Relaxed structures: amorphous In36Zn36Sn28 oxide

A learned potential made each cell by melting and quenching, and DFT then relaxed it at 0 K.

A cell of the glass, with its volume free (In14O57Sn11Zn14), relaxed in r2SCAN+rVV10:
96
Lattice="10.8956 0 0 0 10.8956 0 0 0 10.8956" pbc="T T T"
In 5.879 5.358 0
In 3.203 7.614 0.183
Zn 9.146 1.981 0.382
O 2.954 3.448 0.46
O 8.125 0.398 0.622
Sn 9.23 9.638 0.562
Zn 1.055 2.902 0.951
Zn 8.933 4.695 0.956
O 1.832 6.369 1.081
O 5.038 0.402 1.218
O 3.03 9.456 1.229
In 4.564 2.386 1.353
Zn 1.243 10.185 1.386
O 7.287 5.632 1.527
O 4.698 6.458 1.491
O 1.041 1.16 1.791
O 10.104 6.047 1.823
O 7.768 8.93 1.792
O 9.043 3.114 2.003
O 10.55 9.018 2.02
In 3.046 5.066 2.106
In 6.77 10.739 2.225
O 4.87 4.113 2.626
O 1.445 3.679 2.799
In 8.94 7.516 2.79
Zn 3.781 10.343 2.941
Sn 6.03 5.813 3.098
O 3.763 1.677 3.223
O 7.076 1.463 3.525
Sn 1.799 1.686 3.502
In 0.432 5.536 3.484
O 2.402 6.097 3.841
O 5.47 10.005 3.817
O 1.981 10.419 3.806
Zn 0.373 9.113 3.874
In 8.534 3.146 3.964
O 7.338 7.087 4.016
Zn 5.018 3.032 4.25
O 6.788 4.337 4.419
O 10.379 7.315 4.361
O 4.859 6.679 4.567
O 10.077 4.448 4.802
In 6.045 8.424 5.04
O 10.507 10.185 5.22
O 1.107 1.828 5.315
Sn 6.942 0.721 5.405
O 3.436 3.737 5.401
O 7.649 9.762 5.461
O 8.603 1.885 5.685
Sn 3.291 5.813 5.653
O 5.49 2.016 5.811
Zn 1.378 10.78 5.849
Zn 9.823 6.167 5.946
In 0.744 3.625 6.219
Zn 6.711 5.138 6.164
O 1.314 5.594 6.281
O 3.308 0.351 6.438
In 9.467 9.273 6.667
Sn 3.726 2.247 6.821
O 5 5.433 6.956
O 8.198 5.861 7.004
O 5.37 8.7 7.067
O 3.131 7.262 7.185
O 1.405 9.383 7.299
O 7.168 0.769 7.539
O 10.116 3.293 7.543
O 10.241 7.392 7.537
Sn 9.043 1.668 7.67
In 3.485 9.615 7.737
O 2.117 2.996 7.782
Zn 1.269 6.966 7.903
O 10.122 0.025 8.02
O 8.03 8.755 8.099
Sn 4.89 6.962 8.266
Zn 6.558 9.86 8.286
O 4.677 2.854 8.488
Sn 8.535 6.924 8.736
Sn 0.821 10.04 9.103
Zn 10.473 4.174 9.158
Sn 6.239 1.918 9.292
O 1.12 5.401 9.269
O 6.602 6.556 9.322
O 2.625 10.854 9.342
O 5.505 0.089 9.417
O 8.167 2.387 9.362
In 2.836 4.125 9.36
O 4.304 8.511 9.506
O 4.065 5.772 9.764
O 1.347 8.156 9.804
O 9.262 5.473 9.995
O 9.401 8.019 10.351
O 10.597 2.998 10.622
Zn 4.044 10.435 10.642
O 10.825 10.635 10.748
In 0.136 6.665 10.815
O 5.959 3.195 10.886

A cell of the glass, with its volume free (In14O57Sn11Zn14), relaxed in r2SCAN+rVV10:
96
Lattice="10.6819 0 0 0 10.6819 0 0 0 10.6819" pbc="T T T"
O 9.266 4.336 0.218
O 0.927 9.579 0.182
O 8.506 7.949 0.259
Sn 4.214 10.193 0.31
O 3.176 6.55 0.449
O 3.384 1.448 0.486
O 7.163 2.695 0.514
O 5.017 4.401 0.596
O 8.671 0.45 0.727
O 5.541 8.657 0.736
O 0.481 1.737 0.779
Zn 1.915 2.986 0.914
O 5.839 0.502 1.101
In 9.296 2.508 1.215
In 5.215 6.603 1.175
O 0.874 5.013 1.428
In 5.033 2.59 1.609
O 7.129 6.001 1.658
In 1.272 0.145 1.992
O 3.089 9.757 1.955
Zn 2.672 5.618 2.106
Zn 8.295 7.477 2.08
O 3.104 3.577 2.347
Zn 6.041 9.754 2.452
Zn 8.709 10.655 2.714
O 10.403 9.729 2.877
Zn 0.277 5.668 3.126
O 4.311 6.58 3.068
O 7.698 9.088 3.137
O 8.733 1.912 3.184
O 1.561 7.291 3.264
O 5.552 1.852 3.448
O 1.082 1.749 3.474
O 9.5 6.866 3.539
In 3.313 8.462 3.744
O 6.707 4.602 4.094
O 5.062 9.551 4.08
Sn 2.392 3.096 4.16
Sn 0.159 8.381 4.367
O 1.084 4.553 4.507
Zn 8.249 5.744 4.463
Zn 10.21 1.858 4.579
In 7.101 2.605 4.582
Sn 5.205 5.88 4.742
O 1.793 9.647 4.683
Zn 4.755 0.63 4.756
O 3.986 4.227 4.815
Zn 7.532 8.827 5.075
O 3.13 1.632 5.368
O 6.817 7.044 5.358
O 3.631 7.163 5.586
O 9.526 9.118 5.775
O 8.728 2.165 5.862
O 0.442 6.997 5.932
In 2.022 5.718 6.142
O 7.358 10.439 6.132
O 5.728 1.918 6.232
O 8.567 5.071 6.229
Sn 2.047 0.131 6.324
O 0.213 0.968 6.275
O 3.953 10.089 6.625
Sn 4.423 3.364 6.651
O 5.401 5.205 6.69
O 2.432 3.78 6.794
Sn 9.106 0.257 7.012
Sn 7.14 6.046 7.282
O 1.692 9.043 7.432
Sn 3.605 8.199 7.512
In 5.843 10.442 7.48
In 8.844 3.455 7.561
In 10.33 7.857 7.628
O 5.589 8.299 7.811
O 2.896 6.409 8.087
O 8.295 7.414 8.104
O 2.142 1.168 8.231
Zn 1.392 2.976 8.209
O 10.604 4.184 8.332
O 10.132 9.874 8.437
O 8.445 1.592 8.525
O 4.545 3.402 8.626
O 7.409 4.513 8.578
O 7.46 9.991 9.107
Zn 1.481 10.245 9.116
O 5.23 0.655 9.262
Zn 3.669 1.875 9.288
In 3.868 5.184 9.532
O 0.402 7.004 9.53
O 3.279 9.155 9.534
In 6.842 8.097 9.638
O 5.803 6.298 9.699
O 2.029 4.009 9.895
Sn 7.123 0.992 10.134
Sn 0.266 5.107 10.139
In 9.585 9.542 10.428
Zn 1.942 7.878 10.506
In 7.154 4.75 10.616

A cell of the glass, with its volume free (In14O57Sn11Zn14), relaxed in r2SCAN+rVV10:
96
Lattice="10.6723 0 0 0 10.6723 0 0 0 10.6723" pbc="T T T"
O 4.114 0.747 0.096
Sn 5.574 2.071 0.216
O 3.793 7.386 0.244
O 7.168 3.184 0.296
O 9.062 5.761 0.368
O 9.864 10.262 0.375
O 0.554 7.46 0.469
O 2.259 9.862 0.477
O 6.958 0.537 1.019
O 9.959 2.575 0.998
O 7.744 8.412 1.093
O 2.178 3.369 1.349
O 4.974 5.268 1.527
In 0.6 9.386 1.518
Zn 10.629 6.002 1.57
Sn 7.48 6.435 1.615
In 8.123 2.559 2.033
O 4.592 9.436 2.029
O 4.71 2.411 2.057
Zn 4.46 7.097 2.124
In 3.46 0.673 2.164
Sn 0.631 2.661 2.482
Sn 3.72 4.138 2.568
O 7.522 4.617 2.57
In 6.709 9.625 2.558
O 1.362 0.723 2.65
O 0.038 4.64 2.883
O 9.219 6.804 2.878
O 2.889 6.072 3.017
O 6.265 7.329 3.102
O 8.733 9.948 3.239
O 1.182 8.724 3.457
O 7.102 1.727 3.603
O 9.795 2.169 3.757
Zn 8.968 5.045 3.753
O 2.044 3.46 3.896
In 9.762 8.363 4.091
O 3.545 0.863 4.316
Zn 1.123 5.161 4.389
In 2.782 7.568 4.444
O 4.507 3.777 4.47
O 6.368 9.688 4.628
In 1.523 10.56 4.74
In 8.453 0.589 4.833
In 6.449 3.185 4.909
O 8.254 4.2 5.281
In 6.531 7.71 5.332
Sn 3.018 2.626 5.435
Zn 10.172 2.896 5.506
O 10.306 9.871 5.515
O 1.353 6.605 5.586
O 4.435 6.947 5.678
O 8.728 7.569 5.728
O 3.064 9.275 5.723
O 1.23 1.691 5.836
In 5.01 10.669 5.861
O 6.748 1.265 6.185
O 0.069 4.509 6.285
O 9.255 1.593 6.638
O 3.815 1.421 6.845
Zn 4.994 5.429 6.777
O 5.901 3.762 6.909
O 2.972 4.189 6.896
In 8.772 5.394 6.895
O 6.925 6.397 7.096
O 5.679 8.874 7.108
In 9.989 8.587 7.249
Sn 1.368 5.539 7.439
Sn 3.716 8.173 7.378
Zn 0.303 1.092 7.492
Sn 7.647 2.039 7.862
O 10.184 6.56 8
In 4.433 2.888 8.103
O 2.054 7.339 8.09
O 0.435 9.979 8.189
O 8.475 3.819 8.313
O 4.673 6.62 8.446
Sn 6.522 7.593 8.689
O 3.503 9.619 8.732
O 5.967 1.693 8.91
O 8.447 8.435 8.923
O 8.554 0.802 9.167
O 1.179 1.763 9.241
Zn 1.866 10.53 9.333
O 1.588 5.058 9.395
Zn 9.744 7.141 9.849
O 6.071 9.198 9.847
O 4.201 3.606 9.997
Zn 7.983 4.567 9.977
Zn 2.069 3.323 10.08
Zn 2.106 6.879 10.069
Zn 10.174 1.357 10.198
O 6.666 6.189 10.224
Zn 4.736 5.549 10.265
Sn 7.976 9.943 10.395
Sn 4.2 9.374 10.626

A cell of the glass, with its volume free (In14O57Sn11Zn14), relaxed in r2SCAN+rVV10:
96
Lattice="10.6387 0 0 0 10.6387 0 0 0 10.6387" pbc="T T T"
Zn 5.199 0.832 0.226
Sn 0.476 2.023 0.213
O 5.561 7.638 0.306
O 6.816 10.405 0.287
In 6.176 5.599 0.367
Zn 8.891 4.113 0.452
In 10.311 7.275 0.452
O 1.625 6.209 0.652
In 1.948 9.601 0.891
O 1.851 3.408 1
In 8.253 1.128 1.158
O 4.412 2.267 1.182
O 4.393 4.947 1.254
O 1.473 0.821 1.578
In 6.943 8.704 1.607
O 9.733 2.63 1.76
O 9.736 5.649 1.825
In 3.337 6.597 1.774
Zn 0.815 4.764 1.987
O 0.333 8.612 1.957
O 7.097 4.816 2.146
O 3.261 8.617 2.052
Zn 5.751 3.33 2.25
In 2.748 2.239 2.45
O 7.032 1.952 2.68
O 8.475 10.216 2.69
O 5.665 9.837 2.939
O 5.313 7.075 2.964
O 8.169 7.704 3.078
Sn 8.358 5.761 3.345
Zn 8.735 2.664 3.46
Sn 9.799 8.876 3.478
O 1.147 4.257 3.84
Sn 4.27 8.709 3.765
O 3.004 6.522 3.922
O 4.976 3.861 4.022
In 6.91 0.39 4.109
O 2.875 1.933 4.402
Sn 4.869 5.825 4.508
O 8.928 4.291 4.569
O 10.462 7.274 4.723
O 2.882 9.522 4.875
O 6.923 5.975 5.031
O 8.27 1.69 5.056
O 10.219 9.886 5.148
Zn 0.029 3.408 5.215
In 1.512 5.798 5.245
O 5.372 1.058 5.443
Sn 4.331 2.756 5.616
O 4.87 7.71 5.601
In 1.905 0.557 5.678
O 7.167 9.564 5.744
Zn 7.516 4.321 6.057
O 3.712 4.979 6.072
O 0.344 1.825 6.275
Sn 6.835 7.692 6.404
In 9.24 0.727 6.535
Sn 10.519 8.331 6.553
Zn 3.04 8.524 6.631
O 0.636 4.48 6.784
O 5.745 3.552 6.915
O 1.574 7.151 6.908
O 3.081 1.944 7.002
O 8.746 7.313 7.005
O 1.439 9.728 7.104
In 5.943 0.101 7.187
O 8.301 3.752 7.671
O 6.26 6.281 7.701
O 4.145 9.72 7.73
Zn 1.605 3.045 7.808
Sn 4.589 5.179 7.921
O 9.663 9.72 7.863
O 7.722 0.995 8.017
Zn 9.924 4.593 8.265
O 6.586 8.9 8.339
Zn 3.397 0.786 8.675
Sn 6.829 2.83 8.722
O 3.798 6.993 8.734
O 2.795 4.48 8.803
O 5.294 1.411 8.886
Zn 8.333 6.842 8.881
Zn 0.707 10.225 8.878
In 1.772 6.446 9.067
O 10.35 6.363 9.096
O 1.588 1.383 9.214
Sn 4.818 8.622 9.356
In 8.244 9.937 9.383
O 5.408 4.216 9.493
O 10.369 3.535 9.829
O 1.176 8.591 9.886
O 7.944 5.455 10.071
O 3.802 10.088 10.341
O 9.802 0.468 10.415
O 7.463 2.686 10.592
Zn 3.556 3.768 10.55
O 8.47 8.194 10.577

A cell of the glass, with its volume free (In14O58Sn11Zn15), relaxed in r2SCAN+rVV10:
98
Lattice="10.7323 0 0 0 10.7323 0 0 0 10.7323" pbc="T T T"
In 3.327 3.696 0.024
O 1.805 10.03 0.252
O 7.363 9.893 0.436
O 8.274 6.304 0.589
O 8.719 1.96 0.656
O 4.75 10.626 0.711
O 9.897 8.974 0.763
O 10.597 4.837 1.031
Sn 6.801 2.488 1.11
O 2.305 2.303 1.316
O 2.848 5.102 1.622
Sn 1.189 6.238 1.583
O 4.94 2.919 1.694
O 5.473 5.946 1.654
In 9.149 10.673 1.707
Zn 3.855 1.181 1.754
Zn 6.124 9.895 1.924
O 10.695 1.396 2.016
Zn 4.186 7.423 1.985
In 9.715 3.302 2.127
Zn 1.385 9.563 2.151
O 7.706 3.986 2.253
O 7.184 0.872 2.394
Sn 7.349 6.058 2.359
O 2.309 7.806 2.455
O 2.601 0.194 3.037
O 7.939 7.94 2.971
In 4.299 4.459 3.138
O 5.1 8.829 3.164
Sn 1.478 1.978 3.263
O 10.49 9.611 3.256
O 0.416 3.7 3.541
O 0.309 6.458 3.466
Zn 9.684 7.876 3.793
O 3.074 2.861 4.05
O 6.521 6.007 4.183
Zn 7.141 1.052 4.303
O 3.799 6.053 4.457
In 3.852 10.052 4.527
In 2.074 7.118 4.588
O 5.232 0.912 4.696
In 6.572 8.148 4.67
O 0.37 1.289 4.796
O 8.328 2.488 4.778
O 5.322 3.749 4.92
Zn 7.243 4.209 5.039
In 0.063 4.887 5.193
In 0.434 10.023 5.245
O 8.835 5.273 5.336
O 7.557 10.112 5.269
O 2.229 8.989 5.396
Sn 4.086 2.269 5.75
O 10.013 8.272 5.758
O 5.057 9.098 6.033
Sn 9.665 1.907 6.12
O 2.945 0.648 6.178
In 4.566 5.324 6.289
O 1.338 6.113 6.281
Zn 6.076 0.198 6.573
O 0.268 3.312 6.663
O 7.196 7.617 6.674
O 3.208 3.754 6.849
O 10.082 0.117 6.894
In 8.58 9.351 7.007
O 6.497 4.759 7.15
Zn 8.119 5.93 7.052
O 5.461 1.943 7.272
Zn 0.094 7.293 7.287
Zn 2.86 9.905 7.394
O 8.282 2.058 7.667
O 4.167 6.828 7.668
Sn 5.598 8.272 7.861
Sn 1.638 3.459 8.13
O 9.71 5.947 8.107
O 6.843 9.967 8.145
O 1.506 8.622 8.262
Sn 6.367 3.274 8.516
O 4.257 9.592 8.723
O 9.458 8.577 8.776
In 2.589 6.919 9.1
O 2.567 2.17 9.336
O 2.192 4.934 9.345
Sn 9.194 2.057 9.432
O 10.726 3.311 9.418
O 6.495 7.379 9.416
O 8.001 3.821 9.677
O 5.083 4.311 9.75
O 10.462 0.509 9.775
Zn 5.998 10.667 9.798
Sn 0.305 9.206 9.865
O 6.367 1.817 9.987
In 9.645 5.204 9.968
Zn 5.434 6.11 10.363
In 8.156 8.17 10.411
O 0.888 7.158 10.512
Zn 3.589 9.374 10.556
Zn 1.328 1.311 10.654
O 3.875 7.442 10.697

A cell of the glass, with its volume free (In14O57Sn11Zn14), relaxed in r2SCAN+rVV10:
96
Lattice="10.7713 0 0 0 10.7713 0 0 0 10.7713" pbc="T T T"
Sn 0.395 1.199 0.064
O 6.834 3.794 0.07
Zn 2.706 8.688 0.24
O 1.141 10.097 0.228
O 7.697 6.547 0.392
Sn 5.881 5.524 0.694
O 4.263 4.218 0.845
O 4.131 9.934 0.8
In 8.129 0.457 0.893
Zn 5.393 2.584 0.916
O 9.918 4.308 1.084
O 10.191 7.739 1.147
O 7.517 9.236 1.223
O 1.668 2.255 1.281
O 4.919 7.077 1.541
In 0.599 5.838 1.648
Zn 3.051 0.678 1.7
O 10.078 0.512 1.753
O 6.522 1.291 1.834
O 1.931 7.783 1.776
In 0.483 9.362 2.321
In 8.579 7.199 2.408
In 5.851 8.892 2.399
O 4.106 2.09 2.537
O 7.145 5.187 2.512
O 2.357 5.209 2.649
Zn 8.835 4.13 2.717
Sn 3.368 6.958 2.928
O 1.827 0.01 3.06
Zn 10.644 1.741 3.205
Zn 3.097 3.574 3.34
O 10.043 5.859 3.328
O 4.071 8.819 3.408
O 8.953 2.518 3.645
Sn 5.632 1.409 3.679
O 7.127 7.655 3.805
O 10.158 8.638 3.931
O 1.424 2.644 4.113
O 6.313 10.322 4.099
O 4.634 6.149 4.279
O 5.911 3.133 4.508
In 6.491 5.342 4.482
O 2.245 7.122 4.692
Sn 2.027 0.764 4.929
O 4.108 0.888 4.995
In 0.212 6.945 4.977
O 10.711 0.73 5.094
Zn 7.351 8.93 5.247
In 4.442 9.591 5.281
O 3.205 4.078 5.359
Zn 9.131 2.088 5.503
Zn 10.227 9.76 5.558
O 2.433 9.792 5.829
O 7.55 4.388 5.94
Sn 3.436 5.997 5.924
Sn 1.359 3.593 5.953
O 9.264 6.541 6.023
Zn 6.408 2.823 6.347
O 10.218 3.558 6.355
O 5.773 8.563 6.427
O 8.553 9.568 6.604
O 1.95 1.837 6.697
O 1.434 5.53 6.679
O 7.85 1.543 6.822
O 5.235 5.607 6.819
O 0.333 8.463 6.853
Sn 8.963 4.929 7.171
O 3.442 7.319 7.541
In 9.268 7.849 7.695
In 2.181 9.011 7.703
O 5.313 2.667 7.942
Sn 5.59 7.293 8.002
In 3.286 1.89 8.242
O 7.545 6.81 8.244
In 8.38 0.184 8.257
Zn 4.871 4.504 8.425
O 3.561 10.521 8.422
O 8.36 3.766 8.659
O 2.976 4.105 8.711
O 10.098 5.928 8.718
In 1.528 5.927 8.751
Zn 6.863 2.663 9.199
O 5.805 8.815 9.385
O 9.064 9.174 9.362
O 1.457 2.176 9.463
O 1.625 7.961 9.485
O 5.211 6 9.579
O 6.797 0.68 9.709
Sn 4.963 10.588 9.866
O 9.352 1.127 9.989
Zn 7.504 8.232 10.223
O 4.139 1.706 10.33
In 8.798 4.936 10.289
Zn 10.689 8.639 10.267
Sn 2.593 3.517 10.699
O 1.534 5.209 10.668
